Relaxed point defects in LaLuSe3 (P21/m)

Each is one defect in a periodic cell, named by the atoms that it adds and removes. Nearby atoms may have rearranged, and its site needn't be the most stable one. Unless it was free, the lattice is the bulk crystal's, which may come from another functional.

Lu in place of one Se atom (La16Lu17Se47, charge +4, atomic moments summing to 0.4 μB), loosely relaxed in r2SCAN+rVV10:
80
Lattice="1.0505 10.0941 -6.7658 1.0505 -10.0941 -6.7658 -15.6013 0 -0.0017" pbc="T T T"
Lu -1.678 -0.051 -13.02
Se -7.257 -0.443 -12.578
Se -11.264 -0.577 -11.965
Se 0.373 -0.613 -11.357
Se -3.705 -0.189 -11
La -9.101 -2.456 -10.949
La -10.912 2.519 -10.659
La -13.056 -2.517 -10.188
Lu -6.283 0.036 -10.026
Lu -6.287 5.006 -10.018
La 0.676 2.52 -9.9
La -1.537 -2.423 -9.623
Se -8.904 -5.592 -9.497
Se -8.821 0.71 -9.334
Se -8.826 4.332 -9.333
Se -6.649 -2.481 -9.238
Se -12.868 -5.669 -8.922
Se -12.839 0.587 -8.883
La -3.325 2.518 -8.866
Se -12.844 4.459 -8.88
Se -1.213 -5.664 -8.383
Se -10.663 -2.513 -8.415
Se -10.668 7.545 -8.413
Se -1.208 0.536 -8.269
Se -1.211 4.504 -8.266
Se 0.793 -2.553 -7.798
Se 0.791 7.595 -7.793
La -7.837 -7.568 -7.708
Se -5.209 -5.764 -7.64
Se -5.245 0.644 -7.569
Se -5.24 4.397 -7.566
Lu -10.682 -5.01 -7.38
Lu -10.649 -0.024 -7.332
Lu -10.652 5.056 -7.326
Se -3.241 -2.539 -7.201
Se -3.237 7.583 -7.193
La -7.578 2.524 -7.084
Lu -14.539 -10.061 -6.767
Lu -14.544 -5.083 -6.762
Lu -14.545 -0.057 -6.705
Lu -14.544 5.099 -6.702
Se -10.42 -7.582 -6.452
La -6.064 -2.652 -6.31
Se -10.402 2.516 -6.334
La -6.062 7.68 -6.299
Lu -2.719 -4.989 -6.248
Lu -2.895 -0.069 -6.076
Lu -2.89 5.109 -6.072
Se -8.33 -0.724 -5.862
Se -8.333 5.764 -5.865
Se -8.308 -4.611 -5.801
Se -14.389 2.519 -5.774
Se -14.399 -7.574 -5.644
Lu -5.167 -7.566 -5.509
Se -12.313 -4.478 -5.199
Se -12.31 -0.648 -5.184
Se -2.85 2.518 -5.218
Se -12.307 5.684 -5.18
Se -2.624 -7.57 -5.113
Se -0.671 -4.441 -4.579
Se -0.7 -0.667 -4.578
Se -0.696 5.707 -4.573
Se -4.754 -4.862 -4.23
La -10.154 -2.589 -4.18
Se -6.941 2.523 -4.159
Se -4.711 -0.81 -4.124
Se -4.711 5.83 -4.115
La -12.031 2.518 -3.917
La -14.11 -2.527 -3.418
Lu -7.284 -0.065 -3.443
La -0.458 2.523 -3.355
Lu -7.295 5.108 -3.445
La -2.586 -2.629 -2.855
Se -9.949 0.535 -2.726
La -4.394 2.531 -2.688
Se -7.71 -2.568 -2.461
Se -13.916 0.624 -2.162
Se -2.262 0.624 -1.617
Se -6.252 0.73 -0.877
Lu -11.737 -0.056 -0.618
